Relaxed structures: amorphous Sn44Al35In21 oxide

A learned potential made each cell by melting and quenching, and DFT then relaxed it at 0 K.

A cell of the glass, with its volume free (Al13In7O62Sn16), relaxed in r2SCAN+rVV10:
98
Lattice="10.5276 0 0 0 10.5276 0 0 0 10.5276" pbc="T T T"
Sn 4.33 5.754 0.059
O 8.434 8.257 0.152
O 8.333 5.368 0.515
Sn 3.446 2.027 0.586
O 10.08 2.706 0.596
O 4.804 0.408 0.888
O 0.989 9.294 0.953
Sn 6.462 1.547 1.272
O 5.869 5.327 1.328
Al 2.326 8.073 1.306
Sn 10.307 4.442 1.423
Sn 9.421 9.572 1.367
O 3.314 6.582 1.529
O 7.974 0.381 1.733
O 4.884 2.803 1.751
Sn 7.414 6.773 1.79
O 5.907 8.343 1.775
O 1.809 4.249 2.128
O 2.299 1.47 2.224
O 3.138 9.284 2.385
O 7.417 2.922 2.473
Al 1.651 10.352 2.613
O 10.402 0.145 2.713
O 1.213 7.239 2.693
O 8.823 8.054 2.723
O 9.35 5.495 2.761
Al 1.684 2.809 3.135
Sn 5.841 4.113 3.064
In 9.01 1.655 3.156
Sn 2.585 5.77 3.286
O 10.485 3.033 3.423
Sn 4.912 9.064 3.441
O 5.682 0.365 3.469
O 6.739 5.912 3.582
O 4.039 4.544 3.918
Sn 10.112 6.861 3.968
O 3.636 7.263 4.21
O 1.718 10.099 4.389
O 5.805 2.827 4.677
O 1.051 5.373 4.722
O 2.13 2.777 4.85
O 8.088 0.885 4.854
Al 6.356 1.166 4.869
O 6.234 8.352 4.892
Al 6.964 6.77 5.097
Sn 2.405 8.386 5.248
O 8.694 6.758 5.405
O 0.462 7.985 5.354
O 4.008 9.615 5.361
Sn 0.302 3.564 5.553
O 8.939 3.988 5.65
O 10.424 1.541 5.814
In 4.107 3.306 5.791
In 1.788 0.826 5.99
Al 9.074 0.533 6.267
O 6.136 0.514 6.545
O 6.591 5.861 6.557
Sn 5.454 9.156 6.693
O 3.465 1.519 6.85
O 9.531 9.476 6.903
Sn 8.549 5.318 7.025
O 2.063 8.041 7.205
Al 0.208 8.097 7.187
O 5.764 3.141 7.401
O 3.344 4.329 7.41
O 4.63 7.411 7.367
O 10.339 6.287 7.625
O 0.632 3.364 7.657
O 8.426 1.176 7.838
O 6.974 8.427 7.759
O 1.579 10.507 7.96
Al 6.163 6.765 8.156
Al 3.205 0.72 8.419
Sn 6.469 1.576 8.354
O 4.256 9.729 8.394
In 1.625 4.977 8.512
Al 3.311 7.946 8.488
Al 4.49 3.653 8.579
O 8.55 3.91 8.561
O 7.799 6.218 8.749
In 8.465 9.54 8.779
O 0.163 8.451 9.014
In 9.813 2.318 9.1
O 4.474 1.866 9.192
O 5.636 4.97 9.171
O 2.954 6.364 9.22
O 6.691 10.469 9.635
In 9.616 6.733 9.716
Al 1.002 10.016 9.661
Al 7.351 4.502 9.754
O 5.519 7.365 9.852
O 9.869 0.201 9.987
O 2.238 0.91 10.006
O 6.955 2.671 10.127
O 3.382 3.901 10.149
O 3.115 8.642 10.25
O 0.545 5.449 10.375
Sn 5.158 9.252 10.4

A cell of the glass, with its volume free (Al12In8O62Sn16), relaxed in r2SCAN+rVV10:
98
Lattice="10.7676 0 0 0 10.7676 0 0 0 10.7676" pbc="T T T"
O 4.762 2.361 0.33
O 1.453 2.92 0.281
O 3.894 4.816 0.277
Al 8.138 3.263 0.371
In 2.511 6.421 0.676
Sn 0.024 9.325 0.719
O 8.673 9.668 0.695
O 9.134 1.829 0.765
O 1.838 8.589 0.851
O 4.299 9.816 1.1
O 10.147 7.452 1.202
O 6.155 7.659 1.236
O 6.714 0.608 1.333
Sn 0.347 1.708 1.432
Sn 3.181 3.323 1.427
Al 8.484 0.39 1.739
O 7.042 3.445 1.738
Sn 8.156 7.596 1.672
O 8.237 5.672 1.904
Al 4.822 8.454 2.037
O 1.991 4.888 2.132
O 10.362 10.746 2.196
O 3.627 7.173 2.339
O 2.157 1.74 2.4
O 10.416 3.091 2.843
In 6.078 1.89 2.924
Al 7.198 4.762 2.933
O 4.269 3.068 3.113
O 8.135 8.65 3.325
O 8.084 1.033 3.384
O 5.674 5.259 3.683
O 5.307 8.459 3.737
O 4.691 0.64 3.905
In 1.034 4.566 3.9
Sn 4.204 6.585 4.179
Sn 3.073 1.83 4.298
Sn 9.159 2.433 4.25
O 7.35 3.437 4.351
O 7.969 5.954 4.622
O 0.311 6.314 4.859
Sn 7.159 8.047 4.921
O 3.047 5.169 4.972
In 4.223 9.789 5.04
O 2.224 0.142 5.082
O 1.569 2.938 5.093
O 2.94 7.999 5.115
O 0.062 9.107 5.227
Al 1.192 7.777 5.337
O 10.021 3.934 5.4
O 10.291 1.387 5.553
Al 0.567 10.722 5.634
Sn 6.496 4.914 5.69
O 5.663 6.833 5.698
O 6.483 9.727 5.779
Sn 9.441 5.774 6.05
O 3.895 2.369 6.105
O 8.67 7.667 6.358
Al 0.316 2.838 6.481
Sn 3.387 4.271 6.781
O 5.344 4.355 7.128
O 7.996 4.685 7.094
O 1.055 7.647 7.13
O 4.141 10.019 7.115
O 1.333 4.292 7.282
Sn 10.009 8.727 7.408
O 0.213 10.437 7.399
O 3.016 6.093 7.757
Sn 6.241 9.87 7.752
In 3.77 1.272 7.909
O 10.156 6.003 7.946
In 3.416 8.108 7.859
O 1.614 1.605 8.033
O 10.008 2.928 7.994
Al 1.227 6.043 8.004
O 5.576 7.967 8.071
O 8.266 9.718 8.114
Al 8.532 3.781 8.542
O 5.799 0.905 8.579
O 3.571 3.315 8.688
Al 1.188 0.046 8.827
O 2.063 9.277 9.006
In 0.995 3.367 9.183
O 10.09 8.597 9.48
O 7.196 3.045 9.579
Sn 5.21 3.869 9.728
O 6.266 5.483 9.686
O 3.544 0.23 9.833
O 1.153 5.787 9.82
Al 8.286 9.149 9.799
O 6.457 9.519 9.924
Sn 5.872 7.357 9.979
In 9.855 6.33 10.131
O 9.245 4.331 10.155
O 7.975 7.412 10.204
O 3.865 7.741 10.169
O 0.58 0.276 10.492
Al 3.052 9.383 10.555
Sn 5.379 0.423 10.652

A cell of the glass, with its volume free (Al13In7O62Sn16), relaxed in r2SCAN+rVV10:
98
Lattice="10.7538 0 0 0 10.7538 0 0 0 10.7538" pbc="T T T"
Al 4.494 8.37 0.154
O 5.943 3.808 0.327
O 10.289 4.857 0.294
Al 1.847 8.621 0.289
In 8.185 4.465 0.432
O 6.487 0.796 0.516
Sn 0.435 0.85 0.653
O 7.161 6.168 0.694
O 0.44 7.49 0.688
Al 5.507 5.472 0.797
O 6.022 8.683 0.911
O 8.55 2.604 1.084
O 1.503 2.501 1.282
O 3.097 7.821 1.332
O 8.606 9.192 1.293
Al 0.217 5.924 1.423
O 0.984 9.837 1.389
O 1.769 5.289 1.954
In 6.797 10.138 2.116
Sn 10.259 8.55 2.194
O 10.155 0.96 2.347
O 4.787 5.612 2.429
O 9.6 6.503 2.438
Sn 2.914 6.747 3.004
Sn 1.516 3.63 3.11
In 8.619 2.293 3.172
O 10.151 3.915 3.344
O 6.84 1.156 3.402
O 7.396 4.185 3.381
O 1.093 7.641 3.425
O 3.691 3.313 3.521
Sn 5.42 4.359 3.87
Sn 8.915 5.457 3.997
O 9.814 9.183 4.024
In 0.249 0.385 4.124
O 3.966 7.993 4.081
O 6.289 9.492 4.091
O 1.624 2.026 4.327
O 1.893 5.167 4.459
Al 6.149 0.36 4.816
O 9.305 1.197 4.838
O 7.604 6.738 4.79
Sn 5.747 7.806 5.049
O 4.416 0.705 5.075
O 5.03 5.862 5.222
Sn 0.306 8.087 5.252
O 1.288 9.861 5.298
Sn 3.393 2.449 5.392
O 5.314 3.297 5.621
O 10.084 6.031 5.59
In 3.114 10.146 6.04
O 6.99 0.358 6.416
Al 8.565 1.248 6.374
O 8.159 2.929 6.356
Sn 1.196 5.109 6.355
O 4.552 8.752 6.542
O 1.578 7.2 6.612
O 0.236 3.371 6.702
O 2.971 4.058 6.672
O 6.913 8.342 6.704
O 2.509 1.346 6.917
O 9.946 8.415 6.932
Sn 4.824 4.89 6.993
In 8.327 6.914 6.984
O 6.806 5.442 7.391
O 9.824 0.703 7.577
Sn 0.793 1.836 7.821
Sn 7.358 3.592 7.946
Sn 6.179 9.79 7.911
O 3.82 6.306 7.971
Al 3.664 8.119 8.036
O 2.719 9.636 8.027
O 0.571 5.585 8.316
O 5.359 3.473 8.368
Sn 0.311 7.58 8.468
O 4.935 0.47 8.663
Al 9.557 10.243 8.903
O 9.047 7.027 9.048
O 7.869 9.685 9.047
O 8.786 4.191 9.139
O 5.095 8.512 9.099
O 7.341 1.96 9.179
Al 3.185 0.112 9.298
O 0.745 3.066 9.427
Al 10.477 4.483 9.36
O 1.425 0.733 9.528
O 2.229 7.507 9.484
O 0.112 9.237 9.472
Al 3.233 6.019 9.638
Sn 5.428 2.11 9.973
O 3.507 1.788 10.217
O 2.875 4.506 10.213
O 9.55 0.64 10.283
Al 2.231 2.987 10.473
In 7.73 7.986 10.506
O 4.616 6.546 10.551
O 3.265 9.704 10.624
Al 8.039 1.391 10.702

A cell of the glass, with its volume free (Al12In8O62Sn16), relaxed in r2SCAN+rVV10:
98
Lattice="10.7031 0 0 0 10.7031 0 0 0 10.7031" pbc="T T T"
Al 1.378 2.28 0.187
Sn 4.375 10.265 0.248
O 10.572 3.132 0.319
In 10.069 5.124 0.293
Sn 10.66 9.291 0.257
O 0.762 0.564 0.429
O 2.783 4.313 0.481
O 8.83 10.106 0.649
Al 5.838 7.392 0.652
O 7.49 7.951 0.746
In 9.403 1.42 0.77
O 7.664 2.462 0.789
O 10.225 7.403 0.992
O 5.386 3.563 1.366
O 5.97 10.559 1.442
O 8.385 5.137 1.572
O 2.8 7.101 1.62
O 3.181 0.053 1.746
Al 7.17 3.89 1.67
O 0.762 5.444 1.84
O 1.923 2.249 1.92
O 0.821 9.385 2.125
Al 1.294 0.443 2.292
In 8.454 7.027 2.439
Sn 2.035 4.127 2.515
Sn 0.986 7.43 2.543
O 5.722 7.558 2.458
O 10.24 1.051 2.752
Sn 6.455 9.541 3.008
Al 5.05 3.409 3.15
O 3.798 4.643 3.337
Al 3.804 0.436 3.363
O 6.662 4.083 3.404
In 4.027 6.816 3.407
O 8.195 8.871 3.583
O 10.165 7.069 3.805
O 2.135 0.444 3.946
O 7.287 0.663 3.929
O 4.754 1.83 3.9
O 4.668 9.724 4.027
O 2.127 7.295 4.181
O 1.148 4.286 4.32
Sn 9.281 0.739 4.455
O 9.057 3.39 4.614
O 7.77 6.544 4.625
Sn 7.663 4.654 5.178
O 10.306 9.825 5.177
Al 10.66 3.441 5.268
O 4.567 7.302 5.346
Sn 9.165 8.02 5.319
O 0.101 1.723 5.459
In 1.335 6.114 5.648
Sn 6.38 1.224 5.68
Sn 1.498 0.389 5.831
Al 4.485 9.044 5.796
O 6.336 3.286 5.887
O 5.884 10.074 6.249
O 8.347 0.999 6.33
O 2.9 9.737 6.333
O 2.949 5.015 6.475
O 10.314 6.91 6.612
O 2.632 1.822 6.735
O 0.189 4.288 6.814
O 8.19 8.988 6.812
O 8.31 5.107 7.084
O 5.744 5.381 7.336
Sn 4.085 6.503 7.252
O 2.204 7.308 7.388
O 5.568 1.68 7.536
Al 5.627 3.56 7.518
O 4.847 8.358 7.546
O 0.603 10.42 7.604
Al 6.522 9.004 7.697
Al 9.983 5.549 7.796
Sn 9.218 10.531 7.842
In 1.948 3.922 7.984
Sn 2.056 9.082 8.155
Sn 3.672 1.444 8.406
O 4.079 3.491 8.479
Sn 7.165 5.739 8.786
O 7.094 7.724 8.87
O 7.011 10.171 9.024
O 8.975 1.339 9.144
O 6.521 3.705 9.117
O 0.799 5.372 9.129
O 3.273 10.33 9.133
O 3.809 5.92 9.235
O 9.568 9.026 9.208
O 2.017 2.27 9.298
O 9.047 5.719 9.337
In 6.936 1.601 9.642
O 1.516 8.422 9.968
O 4.858 1.377 10.128
Al 7.949 8.977 10.087
Sn 4.623 4.306 10.332
In 2.208 6.439 10.408
O 4.676 8.394 10.577
O 6.046 5.761 10.658

A cell of the glass, with its volume free (Al14In8O65Sn16), relaxed in r2SCAN+rVV10:
103
Lattice="10.6965 0 0 0 10.6965 0 0 0 10.6965" pbc="T T T"
Sn 4.591 10.162 0.047
O 8.497 0.927 0.08
O 6.999 5.452 0.093
O 4.641 5.935 0.21
Sn 5.38 4.083 0.372
In 10.546 0.658 0.473
O 0.456 8.136 0.56
O 3.205 3.608 0.711
O 5.522 8.143 0.773
O 3.145 8.986 0.792
Sn 0.266 6.295 1.197
O 8.747 8.913 1.222
O 6.218 10.56 1.154
Sn 7.043 1.614 1.445
O 0.536 4.384 1.54
O 2.306 6.246 1.469
Al 3.609 2.033 1.623
Al 9.641 3.498 1.732
O 5.281 2.709 1.938
Sn 4.316 6.85 1.978
O 10.155 1.872 2.185
O 7.878 3.241 2.159
Al 2.31 4.483 2.223
O 0.854 10.519 2.177
In 6.933 8.857 2.273
O 3.955 0.467 2.432
O 2.247 2.657 2.668
In 10.176 8.943 2.834
In 2.656 9.582 2.755
O 4.051 4.956 2.897
O 9.981 6.784 2.901
O 6.124 7.026 3.112
O 9.569 4.022 3.53
Sn 0.859 1.565 3.602
O 3.591 7.864 3.577
O 7.079 1.339 3.705
O 8.404 9.312 3.837
O 1.625 5.388 3.948
Al 7.996 3.129 3.955
O 5.763 9.566 4.029
O 1.213 8.601 4.074
In 4.983 0.795 4.233
Sn 10.362 5.543 4.476
O 2.414 0.462 4.566
O 6.842 4.279 4.621
O 10.39 0.188 4.689
Sn 4.854 4.378 4.675
O 3.975 2.624 4.881
Sn 8.353 0.207 5.041
Sn 5.725 7.827 4.973
Sn 2.427 6.899 5.12
O 1.07 2.677 5.312
O 8.714 2.204 5.363
O 4.489 6.269 5.4
Sn 1.266 9.874 5.681
O 0.292 6.94 5.79
O 7.287 7.054 6.012
Al 2.836 1.696 6.098
O 9.441 4.731 6.101
O 4.544 0.575 6.3
O 2.815 8.594 6.255
Sn 10.232 2.849 6.631
O 7.462 10.172 6.619
O 5.381 4.153 6.727
In 7.378 5.042 6.676
O 2.485 5.597 6.711
O 5.462 8.675 6.917
O 1.548 0.733 6.975
O 0.057 9.385 7.15
Al 10.447 7.679 7.294
Al 5.897 10.67 7.325
O 3.34 2.475 7.66
Al 7.064 7.849 7.687
Al 5.101 2.753 7.801
Al 3.787 8.958 7.815
O 9.535 1.485 7.925
O 6.45 1.625 7.944
O 0.554 3.765 8.021
Al 1.319 5.308 8.01
O 8.877 7.614 8.017
In 4.193 5.59 8.052
O 8.09 4.12 8.436
O 6.198 6.349 8.357
O 0.755 6.905 8.513
Al 0.862 10.654 8.458
O 2.331 9.627 8.739
O 4.953 10.102 8.786
O 3.835 7.499 8.863
Sn 8.142 2.165 9.171
O 4.759 3.793 9.186
O 2.43 4.899 9.287
Sn 2.548 2.881 9.522
O 7.135 8.338 9.521
O 10.333 9.932 9.614
O 1.136 1.417 9.682
In 2.083 7.926 9.942
Al 8.477 4.929 9.996
Sn 9.137 8.353 10.027
Al 6.059 6.938 10.146
O 6.6 2.585 10.435
O 9.485 6.314 10.455
O 3.71 1.293 10.655
O 9.283 3.535 10.659

A cell of the glass, with its volume free (Al12In8O62Sn16), relaxed in r2SCAN+rVV10:
98
Lattice="10.6814 0 0 0 10.6814 0 0 0 10.6814" pbc="T T T"
O 8.071 5.887 0.022
Sn 3.44 4.294 0.249
O 3.109 6.275 0.258
Sn 4.633 0.773 0.431
Al 6.465 8.422 0.368
Al 9.51 9.274 0.356
O 0.075 10.584 0.369
O 2.326 8.691 0.549
O 4.976 9.364 0.49
O 5.621 4.437 0.901
O 3.587 2.475 1.054
Sn 1.242 6.73 1.07
Sn 9.855 1.392 1.322
O 9.954 7.9 1.377
O 6.213 1.272 1.533
O 10.174 5.379 1.648
O 1.937 4.699 1.679
Sn 8.547 6.545 1.906
O 7.038 7.863 1.898
O 8.841 10.405 1.885
O 3.384 0.251 2.012
O 0.934 1.925 2.219
Sn 3.418 8.899 2.315
Al 2.671 1.821 2.423
Sn 0.367 3.875 2.569
Al 6.211 4.262 2.581
O 9.242 2.806 2.754
O 4.644 7.347 2.847
O 1.766 7.559 2.766
O 7.462 5.386 3.027
Sn 6.232 0.759 3.417
O 4.676 4.502 3.41
O 5.505 9.609 3.355
Al 6.304 8.056 3.578
Al 8.954 9.916 3.603
O 6.607 2.865 3.841
O 2.769 2.62 3.971
O 8.01 8.494 4.099
O 2.674 9.433 4.098
O 10.581 9.71 4.199
O 8.039 0.65 4.287
O 0.683 4.096 4.449
Sn 4.202 6.128 4.396
Al 1.136 8.199 4.362
O 10.514 6.934 4.674
O 4.781 0.986 4.774
Sn 8.531 2.664 4.804
In 4.605 3.058 5.08
O 2.612 7.038 5.08
Al 3.374 10.641 5.123
Al 1.37 2.579 5.191
O 5.841 7.127 5.162
O 10.311 1.836 5.411
O 1.963 0.906 5.558
O 8.818 4.512 5.634
In 9.02 7.825 5.838
O 4.247 4.904 6.01
In 0.195 5.318 6.125
Sn 0.273 10.658 6.108
O 1.123 8.797 6.198
O 9.212 9.85 6.592
O 7.52 2.663 6.743
O 1.462 3.456 6.744
O 3.759 9.86 6.681
Sn 2.8 7.913 6.864
Al 6.094 7.006 6.977
O 4.163 2.388 7.071
Al 8.139 4.309 7.321
O 7.385 8.152 7.257
O 9.844 6.725 7.414
O 1.742 6.176 7.482
In 3.112 4.378 7.71
O 6.859 5.549 7.678
O 4.517 7.392 7.73
O 6.443 0.056 7.803
Sn 4.482 0.641 7.898
O 0.782 0.63 8.023
O 9.821 4.112 8.072
Sn 8.277 9.591 8.345
Al 0.424 7.266 8.538
Sn 7.218 1.819 8.57
In 0.543 2.598 8.55
O 2.028 8.304 8.708
O 8.766 0.762 9.097
O 7.59 3.685 9.211
O 4.528 4.665 9.221
O 10.136 8.776 9.259
O 3.389 0.158 9.525
O 5.432 1.722 9.507
O 2.137 3.606 9.469
In 1.406 10.078 9.606
Sn 6.351 5.217 9.796
In 3.842 7.832 9.834
O 0.421 6.25 9.987
O 5.823 7.161 10.032
In 9.649 4.733 10.081
O 7.84 9.183 10.307
O 10.204 2.801 10.639
